Relaxed structures from a DFT study of interstitial H near the interface of GeO2 on Ge(001)

They can include metastable forms and reference structures, such as a clean host or a free molecule. Learned potentials proposed many of the starting structures, and made any amorphous part.

A periodic cell (Ge124H7O63, net moment 1 μB), relaxed in r2SCAN:
194
Lattice="11.3532 0 0 0 11.3532 0 0.4811 -0.3806 28.5721" pbc="T T T"
O 4.96 4.812 0.107
H 4.287 9.302 0.061
O 5.776 0.535 0.559
O 3.119 2.796 0.827
O 8.548 8.201 0.774
H 11.114 5.411 1.03
Ge 7.183 1.341 1.307
Ge 2.003 7.419 1.29
Ge 9.729 9.453 1.292
Ge 1.944 1.614 1.47
Ge 4.238 4.002 1.512
Ge 10.144 4.343 1.532
Ge 3.823 9.159 1.493
Ge 7.412 7.092 1.641
Ge 0.152 8.371 2.648
Ge 8.562 11.156 2.645
Ge 2.9 5.606 2.748
Ge 3.015 11.152 2.74
Ge 0.131 2.72 2.751
Ge 5.873 2.754 2.822
Ge 5.694 8.33 2.849
Ge 8.691 5.571 3.019
Ge 10.021 1.233 4.086
Ge 4.451 1.23 4.172
Ge 1.498 4.168 4.191
Ge 1.47 9.846 4.156
Ge 7.141 9.831 4.169
Ge 7.209 4.137 4.308
Ge 4.352 6.883 4.271
Ge 10.165 7.021 4.261
Ge 2.963 2.693 5.533
Ge 8.652 2.656 5.598
Ge 2.905 8.386 5.582
Ge 8.621 8.424 5.571
Ge 11.408 11.223 5.59
Ge 5.76 5.511 5.703
Ge 0.141 5.551 5.683
Ge 5.805 11.22 5.666
Ge 1.508 1.297 6.97
Ge 10.037 4.106 7.033
Ge 7.215 6.985 7.011
Ge 4.341 9.786 7.02
Ge 10.006 9.817 7.043
Ge 7.228 1.279 7.062
Ge 4.33 4.078 7.056
Ge 1.544 6.971 7.074
Ge 5.775 2.687 8.449
Ge 11.464 2.695 8.438
Ge 8.606 5.544 8.426
Ge 5.77 8.365 8.437
Ge 11.427 8.374 8.446
Ge 2.909 11.221 8.402
Ge 2.94 5.526 8.483
Ge 8.611 11.215 8.495
Ge 4.322 1.278 9.833
Ge 7.17 4.146 9.843
Ge 1.513 9.79 9.837
Ge 10.049 1.29 9.884
Ge 1.5 4.105 9.89
Ge 4.372 6.945 9.89
Ge 10.013 6.947 9.874
Ge 7.173 9.773 9.88
Ge 8.602 2.752 11.239
Ge 5.704 11.195 11.232
Ge 2.933 2.686 11.297
Ge 5.759 5.511 11.321
Ge 11.434 5.535 11.297
Ge 8.582 8.344 11.311
Ge 2.93 8.381 11.271
Ge 11.463 11.183 11.269
Ge 7.125 1.312 12.552
Ge 1.53 1.224 12.698
Ge 9.975 4.155 12.721
Ge 1.542 6.94 12.699
Ge 4.303 9.825 12.716
Ge 10.05 9.767 12.687
Ge 4.316 4.109 12.759
Ge 7.136 6.944 12.753
Ge 8.549 -0.084 13.908
Ge 11.421 2.652 14.011
Ge 5.717 2.596 14.088
Ge 11.49 8.334 14.133
Ge 5.693 8.401 14.122
Ge 2.889 -0.178 14.23
Ge 2.907 5.537 14.205
Ge 8.569 5.575 14.207
Ge 10.019 1.19 15.366
Ge 7.254 9.823 15.355
Ge 7.207 3.941 15.457
Ge 1.414 4.029 15.473
Ge 4.4 1.162 15.632
Ge 10.08 6.963 15.615
Ge 4.208 7.116 15.659
Ge 1.488 9.72 15.707
O 5.598 6.555 16.643
Ge 9.109 8.959 16.68
Ge 10.891 10.769 16.736
Ge 8.871 2.786 16.773
Ge 3.1 2.896 16.821
O 4.093 4.369 16.887
Ge 11.21 5.222 16.915
Ge 5.936 11.087 16.915
O 9.81 4.191 17.272
Ge 5.763 4.885 17.265
Ge 2.869 8.405 17.338
H 6.792 0.648 17.794
O 11.032 0.295 18.302
H 0.437 5.541 18.276
O 8.368 8.857 18.311
O 8.365 2.19 18.379
O 2.554 2.545 18.475
Ge 4.63 9.739 18.483
O 1.998 7.365 18.572
H 6.723 6.755 18.775
O 3.98 -0.164 19.291
O 10.613 7.595 19.478
O 1.211 9.726 19.6
Ge 0.944 8.011 19.826
Ge 9.227 8.64 19.824
O 5.38 8.836 19.824
Ge 8.583 3.088 19.862
O 4.411 4.144 19.904
O 7.356 4.364 19.859
Ge 11.308 10.919 19.858
O 10.228 3.655 19.98
Ge 2.973 3.123 20.064
Ge 6.473 7.479 20.076
O 9.859 10.135 20.471
O 1.638 4.049 20.712
Ge 5.87 4.549 20.802
Ge 4.164 0.325 20.947
O 7.989 7.986 20.85
O 0.548 0.748 20.969
O 3.254 1.796 21.157
O 8.264 2.035 21.222
O 5.818 6.251 21.219
O 5.85 0.666 21.312
Ge 11.347 3.892 21.302
O 1.261 7.656 21.508
O 3.577 10.378 21.943
O 10.956 5.425 22.006
Ge 6.758 1.932 22.108
O 5.981 3.506 22.187
Ge 11.533 1.087 22.65
O 11.031 2.755 22.579
O 5.699 8.473 22.584
Ge 0.43 6.745 22.77
O 10.313 -0.01 23.192
Ge 4.461 9.571 23.21
O 10.418 7.543 23.569
O 1.55 0.989 23.729
O 7.701 6.391 23.696
Ge 6.122 7.182 23.729
O 7.105 1.564 23.76
O 3.555 2.973 23.794
O 1.703 6.303 23.892
O 4.661 6.18 23.959
O 3.249 8.688 24.108
H 4.009 3.707 24.225
O 5.115 10.874 24.175
Ge 3.187 6.994 24.549
O 8.048 10.387 24.489
Ge 6.68 0.114 24.631
Ge 9.238 6.704 24.589
Ge 2.227 2.292 24.687
Ge 9.648 -0.265 24.803
O 1.028 3.533 24.931
O 10.081 5.235 25.057
O 6.079 8.245 25.145
O 10.494 9.761 25.54
H 9.62 1.002 25.634
Ge 11.247 4.31 25.988
O 8.751 7.586 26.033
O 2.847 1.578 26.156
O 6.561 0.631 26.298
O 3.087 6.738 26.279
O 1.697 10.22 26.44
Ge 7.102 7.971 26.519
O 10.369 3.014 26.792
O 0.465 7.743 26.908
Ge 11.537 9.46 26.881
Ge 2.692 0.13 27.098
O 0.85 5.12 27.222
O 6.369 6.564 27.242
Ge 1.738 6.639 27.427
O 4.244 10.721 27.369
O 6.927 9.402 27.509
Ge 5.978 10.897 27.525
O 8.076 4.315 27.644
Ge 9.332 3.212 28.208
Ge 6.91 5.385 28.425
O 10.788 9.91 28.405
O 8.602 1.631 28.526
O 1.809 0.525 28.554

A periodic cell (Ge124H7O63, charge +1), relaxed in r2SCAN:
194
Lattice="11.3532 0 0 0 11.3532 0 0.4811 -0.3806 28.5721" pbc="T T T"
O 5.015 4.817 0.102
H 4.367 9.276 0.063
O 5.78 0.57 0.595
O 3.167 2.82 0.816
O 8.577 8.225 0.781
H 11.151 5.416 1.01
Ge 7.211 1.368 1.315
Ge 2.037 7.435 1.283
Ge 9.762 9.469 1.303
Ge 1.974 1.648 1.443
Ge 4.286 4.021 1.508
Ge 10.19 4.35 1.529
Ge 3.874 9.165 1.488
Ge 7.457 7.109 1.661
Ge 8.61 11.187 2.644
Ge 2.952 5.63 2.743
Ge 0.199 8.396 2.651
Ge 3.062 11.176 2.703
Ge 0.189 2.747 2.761
Ge 5.922 2.789 2.833
Ge 5.744 8.352 2.862
Ge 8.753 5.592 3.022
Ge 10.08 1.257 4.088
Ge 1.533 9.875 4.145
Ge 4.5 1.252 4.157
Ge 1.565 4.195 4.195
Ge 7.199 9.857 4.171
Ge 7.272 4.166 4.314
Ge 4.405 6.901 4.277
Ge 10.228 7.042 4.263
Ge 3.036 2.721 5.534
Ge 8.721 2.687 5.599
Ge 2.972 8.419 5.577
Ge 8.692 8.455 5.568
Ge 0.125 11.251 5.589
Ge 5.827 5.541 5.711
Ge 0.215 5.582 5.685
Ge 5.867 11.253 5.659
Ge 1.585 1.329 6.967
Ge 10.118 4.133 7.029
Ge 7.287 7.023 7.01
Ge 4.414 9.817 7.015
Ge 10.084 9.841 7.045
Ge 7.302 1.307 7.057
Ge 4.417 4.095 7.068
Ge 1.622 7.002 7.075
Ge 2.993 -0.095 8.396
Ge 0.2 2.73 8.438
Ge 8.688 5.578 8.409
Ge 5.856 8.416 8.438
Ge 8.697 -0.099 8.491
Ge 5.869 2.706 8.47
Ge 3.031 5.561 8.477
Ge 0.163 8.409 8.452
Ge 7.292 4.171 9.844
Ge 1.607 9.835 9.837
Ge 4.409 1.291 9.851
Ge 10.15 1.316 9.882
Ge 1.601 4.139 9.886
Ge 4.469 6.984 9.878
Ge 10.092 6.975 9.861
Ge 7.254 9.834 9.887
Ge 0.218 -0.126 11.283
Ge 5.791 -0.123 11.287
Ge 3.033 2.716 11.302
Ge 8.739 2.786 11.252
Ge 5.872 5.547 11.289
Ge 11.525 5.567 11.276
Ge 3.04 8.434 11.259
Ge 8.68 8.403 11.285
Ge 7.227 1.389 12.566
Ge 1.609 7.013 12.643
Ge 1.65 1.256 12.727
Ge 4.447 4.149 12.729
Ge 10.16 4.152 12.745
Ge 7.258 6.978 12.706
Ge 10.146 9.806 12.681
Ge 4.402 9.819 12.779
Ge 8.641 -0.042 13.883
Ge 0.267 2.684 14.124
Ge 5.881 2.722 14.131
Ge 2.991 5.598 14.082
Ge 8.738 5.63 14.109
Ge 0.245 8.387 14.134
Ge 5.805 8.35 14.159
Ge 3.01 -0.125 14.277
Ge 7.343 9.841 15.314
Ge 10.072 1.242 15.372
Ge 1.695 4.136 15.543
Ge 7.301 4.221 15.487
Ge 4.566 1.245 15.638
Ge 4.251 7.028 15.645
Ge 10.207 6.952 15.574
Ge 1.545 9.794 15.737
Ge 9.176 8.919 16.593
Ge 8.962 2.931 16.725
Ge 10.868 10.769 16.752
Ge 3.446 3.018 16.937
Ge 11.379 5.257 16.924
Ge 5.701 5.487 16.851
Ge 6.046 11.096 16.898
Ge 2.917 8.412 17.294
O 10.165 4.035 17.372
O 4.792 4.083 17.6
H 6.918 0.559 17.846
O 8.387 8.771 18.195
O 8.294 2.248 18.262
H 0.583 5.652 18.27
O 6.502 6.26 18.255
O 10.728 0.179 18.371
O 2.63 2.448 18.405
Ge 4.685 9.715 18.366
O 2.092 7.455 18.62
H 6 3.666 18.733
O 3.937 11.066 19.243
O 10.679 7.498 19.376
O 6.465 3.714 19.623
O 5.486 8.683 19.59
Ge 6.374 7.196 19.736
Ge 9.186 8.381 19.698
O 1.069 9.777 19.688
Ge 8.215 2.961 19.816
Ge 0.953 8.036 19.832
Ge 11.02 10.805 19.926
Ge 2.496 2.922 20.07
O 9.457 4.082 20.228
O 0.939 3.65 20.302
O 3.661 4.206 20.414
O 7.947 7.445 20.487
O 9.67 9.846 20.535
Ge 3.904 0.212 20.901
Ge 5.292 4.449 20.889
O 5.617 6.137 20.947
O 11.401 0.763 20.973
O 2.773 1.531 21.075
O 7.963 1.903 21.154
O 5.515 0.78 21.286
Ge 10.874 3.921 21.285
O 1.259 7.646 21.507
O 3.481 10.201 21.881
O 10.919 5.482 21.988
Ge 6.505 1.909 22.144
O 5.883 3.561 22.249
O 10.615 2.789 22.574
O 5.685 8.419 22.583
Ge 11.173 1.132 22.666
Ge 0.43 6.754 22.782
Ge 4.405 9.487 23.178
O 9.982 0.051 23.276
O 3.392 2.846 23.614
O 10.44 7.565 23.601
O 1.252 1.003 23.656
O 7.706 6.436 23.707
O 6.955 1.515 23.753
Ge 6.12 7.194 23.792
O 4.677 6.146 23.936
O 1.71 6.234 23.858
H 3.954 3.474 24.085
O 3.214 8.617 24.109
O 5.007 10.845 24.104
Ge 3.183 6.923 24.545
Ge 2.08 2.23 24.593
Ge 9.24 6.737 24.614
O 7.903 10.344 24.637
Ge 6.537 0.08 24.667
Ge 9.498 -0.281 24.934
O 0.967 3.541 24.865
O 10.056 5.254 25.069
O 6.021 8.247 25.197
O 10.487 9.777 25.53
H 9.461 0.947 25.817
O 2.797 1.505 26.008
Ge 11.229 4.313 25.977
O 8.738 7.643 26.037
O 6.384 0.676 26.3
O 3.09 6.677 26.271
O 1.694 10.192 26.462
Ge 7.094 8.021 26.55
O 10.368 3.008 26.778
O 0.466 7.72 26.866
Ge 11.526 9.437 26.87
Ge 2.645 0.148 27.085
O 0.855 5.101 27.201
O 6.394 6.609 27.289
Ge 1.737 6.624 27.421
O 6.921 9.471 27.511
O 4.184 10.759 27.47
O 8.133 4.367 27.647
Ge 5.922 10.936 27.576
Ge 9.355 3.224 28.211
Ge 6.954 5.409 28.446
O 10.804 9.904 28.398
O 1.77 0.656 28.509
O 8.589 1.655 28.505

A periodic cell (Ge124H7O63, charge +1), relaxed in r2SCAN:
194
Lattice="11.3532 0 0 0 11.3532 0 0.4811 -0.3806 28.5721" pbc="T T T"
O 4.99 4.828 0.102
H 4.337 9.278 0.062
O 5.78 0.569 0.591
O 3.146 2.826 0.818
O 8.56 8.228 0.78
H 11.127 5.433 1.018
Ge 7.204 1.371 1.317
Ge 2.024 7.435 1.293
Ge 9.747 9.47 1.303
Ge 1.956 1.65 1.443
Ge 4.266 4.027 1.507
Ge 10.166 4.362 1.529
Ge 3.851 9.17 1.49
Ge 7.434 7.112 1.652
Ge 8.593 11.187 2.645
Ge 2.933 5.631 2.748
Ge 0.178 8.396 2.651
Ge 3.038 11.18 2.707
Ge 0.164 2.751 2.753
Ge 5.901 2.79 2.828
Ge 5.721 8.355 2.857
Ge 8.723 5.597 3.021
Ge 10.054 1.264 4.084
Ge 1.504 9.88 4.144
Ge 4.474 1.258 4.155
Ge 1.535 4.198 4.191
Ge 7.172 9.861 4.167
Ge 7.241 4.171 4.312
Ge 4.381 6.908 4.276
Ge 10.198 7.047 4.261
Ge 3.003 2.726 5.529
Ge 8.689 2.691 5.594
Ge 2.941 8.423 5.574
Ge 8.66 8.459 5.565
Ge 0.095 11.256 5.585
Ge 5.796 5.546 5.71
Ge 0.182 5.585 5.68
Ge 5.837 11.257 5.655
Ge 1.549 1.335 6.963
Ge 10.079 4.141 7.024
Ge 7.254 7.029 7.007
Ge 4.38 9.825 7.01
Ge 10.048 9.85 7.04
Ge 7.266 1.313 7.053
Ge 4.376 4.104 7.061
Ge 1.586 7.007 7.069
Ge 2.955 -0.089 8.391
Ge 0.157 2.736 8.43
Ge 8.649 5.585 8.408
Ge 5.817 8.419 8.432
Ge 11.477 8.414 8.442
Ge 8.656 -0.096 8.486
Ge 5.826 2.715 8.458
Ge 2.988 5.566 8.475
Ge 4.367 1.305 9.841
Ge 7.236 4.183 9.834
Ge 1.565 9.839 9.827
Ge 10.101 1.328 9.873
Ge 1.55 4.146 9.881
Ge 4.425 6.992 9.872
Ge 10.053 6.985 9.858
Ge 7.212 9.835 9.881
Ge 8.676 2.796 11.237
Ge 5.747 -0.113 11.269
Ge 11.524 -0.118 11.263
Ge 2.983 2.726 11.292
Ge 5.82 5.557 11.29
Ge 11.476 5.573 11.277
Ge 2.993 8.437 11.252
Ge 8.634 8.403 11.284
Ge 7.171 1.397 12.558
Ge 1.567 7.015 12.644
Ge 1.595 1.263 12.709
Ge 4.38 4.165 12.726
Ge 10.077 4.169 12.73
Ge 7.212 6.978 12.712
Ge 10.099 9.822 12.663
Ge 4.352 9.84 12.756
Ge 8.601 -0.022 13.872
Ge 5.793 2.713 14.113
Ge 11.538 2.694 14.071
Ge 2.934 5.603 14.11
Ge 8.666 5.624 14.144
Ge 5.771 8.391 14.131
Ge 11.543 8.399 14.109
Ge 2.956 -0.119 14.26
Ge 7.302 9.874 15.306
Ge 10.033 1.258 15.361
Ge 1.57 4.119 15.509
Ge 7.232 4.156 15.495
Ge 4.476 1.261 15.64
Ge 10.159 6.986 15.563
Ge 4.218 7.106 15.623
Ge 1.492 9.796 15.709
Ge 9.134 8.952 16.589
Ge 10.847 10.794 16.741
Ge 8.895 2.89 16.758
Ge 5.563 5.435 16.752
Ge 6.005 -0.211 16.877
Ge 3.271 3.009 16.913
Ge 11.299 5.277 16.906
O 9.958 4.182 17.296
Ge 2.863 8.436 17.291
O 4.48 4.228 17.447
H 6.865 0.618 17.828
O 8.344 8.744 18.191
O 8.385 2.19 18.319
H 0.515 5.609 18.267
Ge 4.646 9.75 18.334
O 10.816 0.222 18.354
O 2.493 2.499 18.425
O 6.453 6.172 18.375
O 2.061 7.431 18.591
H 6.848 5.323 18.777
O 3.974 -0.248 19.249
O 10.651 7.506 19.381
O 5.428 8.673 19.555
O 6.96 4.103 19.701
Ge 9.189 8.436 19.687
O 1.09 9.746 19.664
Ge 8.389 3.018 19.843
Ge 0.941 8.011 19.826
Ge 6.344 7.273 19.911
Ge 11.087 10.833 19.904
Ge 2.695 2.958 20.097
O 9.859 3.889 20.106
O 4.03 4.085 20.195
O 7.958 7.522 20.533
O 9.689 9.916 20.477
O 1.311 3.851 20.636
Ge 5.594 4.405 20.832
Ge 4.033 0.221 20.919
O 11.543 0.751 20.972
O 2.942 1.562 21.106
O 5.645 6.142 21.053
O 8.114 1.922 21.161
O 5.679 0.697 21.285
Ge 11.08 3.892 21.361
O 1.247 7.609 21.495
O 3.564 10.199 21.866
Ge 6.654 1.865 22.129
O 10.889 5.444 22.085
O 5.964 3.483 22.248
O 10.741 2.744 22.619
O 5.724 8.395 22.573
Ge 11.283 1.086 22.673
Ge 0.433 6.741 22.801
O 10.093 -0.021 23.244
Ge 4.458 9.483 23.18
O 3.438 2.867 23.643
O 10.452 7.572 23.617
O 1.348 0.968 23.684
O 7.075 1.471 23.748
O 7.729 6.415 23.721
Ge 6.143 7.173 23.8
O 1.726 6.253 23.877
O 4.696 6.143 23.976
H 3.98 3.524 24.097
O 3.255 8.624 24.102
O 5.071 10.838 24.098
Ge 2.134 2.231 24.613
Ge 9.262 6.728 24.629
Ge 3.203 6.935 24.56
O 7.969 10.313 24.629
Ge 6.608 0.057 24.662
Ge 9.564 -0.304 24.899
O 0.999 3.523 24.891
O 10.086 5.254 25.094
O 6.058 8.259 25.182
O 10.523 9.755 25.539
H 9.536 0.949 25.748
O 2.835 1.507 26.036
Ge 11.256 4.301 25.991
O 8.755 7.627 26.054
O 6.441 0.651 26.294
O 3.1 6.706 26.288
O 1.721 10.169 26.482
Ge 7.11 8.014 26.551
O 10.375 3.007 26.791
O 0.464 7.709 26.908
Ge 11.545 9.429 26.891
Ge 2.667 0.137 27.091
O 0.886 5.087 27.215
O 6.388 6.599 27.265
Ge 1.749 6.619 27.436
O 6.928 9.451 27.527
O 4.21 10.75 27.456
O 8.109 4.352 27.643
Ge 5.946 10.927 27.57
Ge 9.345 3.227 28.209
Ge 6.937 5.407 28.434
O 10.803 9.909 28.406
O 1.777 0.634 28.51
O 8.592 1.654 28.513

A periodic cell (Ge124H7O63, charge +1), relaxed in r2SCAN:
194
Lattice="11.3532 0 0 0 11.3532 0 0.4811 -0.3806 28.5721" pbc="T T T"
O 4.991 4.837 0.114
H 4.309 9.354 0.056
O 5.73 0.652 0.499
O 3.155 2.811 0.826
O 8.585 8.215 0.781
H 11.155 5.394 1.014
Ge 7.176 1.36 1.277
Ge 2.015 7.443 1.286
Ge 9.761 9.461 1.327
Ge 1.978 1.625 1.455
Ge 4.271 4.018 1.513
Ge 10.18 4.338 1.534
Ge 3.856 9.168 1.488
Ge 7.457 7.099 1.655
Ge 8.566 11.166 2.636
Ge 2.924 5.615 2.742
Ge 0.184 8.376 2.679
Ge 3.049 11.155 2.733
Ge 0.17 2.713 2.755
Ge 5.905 2.764 2.83
Ge 5.729 8.329 2.854
Ge 8.741 5.572 3.028
Ge 10.057 1.218 4.083
Ge 4.496 1.218 4.171
Ge 1.548 4.155 4.196
Ge 1.523 9.842 4.17
Ge 7.183 9.819 4.18
Ge 7.264 4.128 4.315
Ge 4.394 6.869 4.274
Ge 10.219 7.005 4.283
Ge 3.018 2.673 5.542
Ge 8.706 2.639 5.605
Ge 2.961 8.372 5.593
Ge 8.674 8.407 5.584
Ge 0.1 11.207 5.6
Ge 0.199 5.528 5.698
Ge 5.811 5.492 5.713
Ge 5.851 11.205 5.674
Ge 1.569 1.27 6.983
Ge 10.106 4.072 7.045
Ge 7.278 6.957 7.025
Ge 4.406 9.758 7.033
Ge 7.294 1.249 7.069
Ge 4.404 4.032 7.074
Ge 1.615 6.94 7.086
Ge 10.073 9.784 7.062
Ge 8.68 5.508 8.436
Ge 2.978 11.188 8.416
Ge 5.856 2.639 8.481
Ge 0.177 2.66 8.458
Ge 3.013 5.481 8.488
Ge 0.151 8.338 8.467
Ge 5.839 8.336 8.454
Ge 8.676 11.182 8.507
Ge 4.411 1.207 9.868
Ge 10.122 1.241 9.9
Ge 1.586 4.056 9.906
Ge 7.274 4.096 9.868
Ge 4.457 6.884 9.892
Ge 10.099 6.894 9.893
Ge 1.6 9.748 9.86
Ge 7.252 9.734 9.9
Ge 3.028 2.632 11.31
Ge 8.702 2.7 11.284
Ge 5.861 5.463 11.328
Ge 11.528 5.478 11.325
Ge 3.025 8.31 11.275
Ge 8.668 8.298 11.315
Ge 5.782 11.111 11.3
Ge 11.54 11.138 11.285
Ge 7.205 1.265 12.593
Ge 1.632 1.16 12.702
Ge 1.631 6.901 12.72
Ge 10.133 9.706 12.696
Ge 4.427 4.06 12.761
Ge 10.118 4.074 12.776
Ge 7.244 6.886 12.765
Ge 4.415 9.656 12.783
Ge 8.638 -0.148 13.921
Ge 5.772 2.536 14.142
Ge 0.266 2.61 14.095
Ge 3.044 5.506 14.198
Ge 8.708 5.549 14.202
Ge 11.562 8.27 14.158
Ge 2.96 11.039 14.186
Ge 5.827 8.241 14.26
Ge 10.179 1.078 15.344
Ge 7.395 3.864 15.429
Ge 7.363 9.762 15.399
Ge 4.431 1.004 15.59
Ge 1.667 4.021 15.552
Ge 10.188 6.887 15.666
Ge 1.584 9.635 15.715
Ge 4.31 6.928 15.843
Ge 9.074 2.701 16.716
Ge 9.218 8.898 16.711
Ge 10.995 10.677 16.761
Ge 3.218 2.662 16.92
Ge 6.001 11.039 16.914
Ge 11.382 5.166 16.951
O 5.186 6.049 17.183
O 10.072 4.017 17.308
Ge 5.992 4.484 17.328
Ge 2.931 8.347 17.382
O 4.751 3.3 17.602
H 6.809 0.646 17.782
O 10.996 0.218 18.318
O 8.341 2.234 18.283
H 0.537 5.52 18.33
O 8.456 8.872 18.332
O 2.282 2.439 18.417
Ge 4.616 9.792 18.475
H 6.775 6.952 18.618
O 2.032 7.347 18.616
O 3.854 -0.13 19.218
O 6.678 4.277 19.246
O 10.639 7.547 19.524
O 1.213 9.7 19.639
Ge 8.234 3.242 19.684
O 5.422 8.966 19.826
Ge 0.966 7.983 19.868
Ge 9.255 8.595 19.869
Ge 11.294 10.878 19.889
Ge 2.58 3.1 20.004
O 3.76 4.429 19.982
Ge 6.461 7.558 19.961
O 9.615 4.2 20.115
O 1.119 3.9 20.501
O 9.875 10.079 20.549
Ge 5.372 4.661 20.568
O 7.967 7.929 20.829
Ge 3.976 0.36 20.884
O 0.506 0.769 20.937
O 7.92 2.223 21.038
O 5.656 6.32 20.964
O 3.119 1.866 21.107
O 5.651 0.727 21.256
Ge 10.923 3.98 21.297
O 1.279 7.593 21.539
O 5.74 3.66 21.924
O 3.468 10.378 21.879
Ge 6.468 2.065 22.003
O 10.857 5.454 22.182
O 10.611 2.695 22.424
Ge 11.438 1.16 22.598
O 5.663 8.519 22.587
Ge 0.413 6.775 22.843
O 10.38 -0.051 23.221
Ge 4.398 9.624 23.155
O 1.528 1.197 23.567
O 10.436 7.633 23.641
O 6.862 1.755 23.655
O 7.682 6.511 23.707
O 3.504 3.151 23.783
Ge 6.107 7.295 23.794
O 1.697 6.329 23.946
O 4.665 6.26 23.981
O 3.21 8.743 24.089
O 5.035 10.96 24.085
H 3.994 3.822 24.275
O 7.973 10.582 24.358
Ge 6.578 0.262 24.542
Ge 2.17 2.424 24.633
Ge 9.213 6.794 24.62
Ge 3.179 7.059 24.568
Ge 9.582 -0.151 24.787
O 0.882 3.586 24.825
O 9.996 5.301 25.097
O 6.056 8.356 25.196
H 9.558 1.173 25.523
O 10.284 9.892 25.69
Ge 11.203 4.383 25.975
O 2.782 1.675 26.087
O 8.722 7.664 26.065
O 6.483 0.731 26.224
O 3.102 6.825 26.3
O 1.587 10.383 26.338
Ge 7.085 8.059 26.569
O 10.378 3.066 26.797
O 0.479 7.837 26.82
Ge 11.495 9.549 26.875
Ge 2.648 0.221 27.035
O 0.855 5.191 27.167
O 6.369 6.645 27.298
O 4.197 10.787 27.296
Ge 1.718 6.721 27.407
Ge 5.931 -0.359 27.471
O 6.919 9.522 27.511
O 8.095 4.36 27.646
Ge 9.34 3.242 28.213
Ge 6.932 5.424 28.437
O 1.817 0.592 28.525
O 8.609 1.655 28.51
O 10.889 9.924 28.478
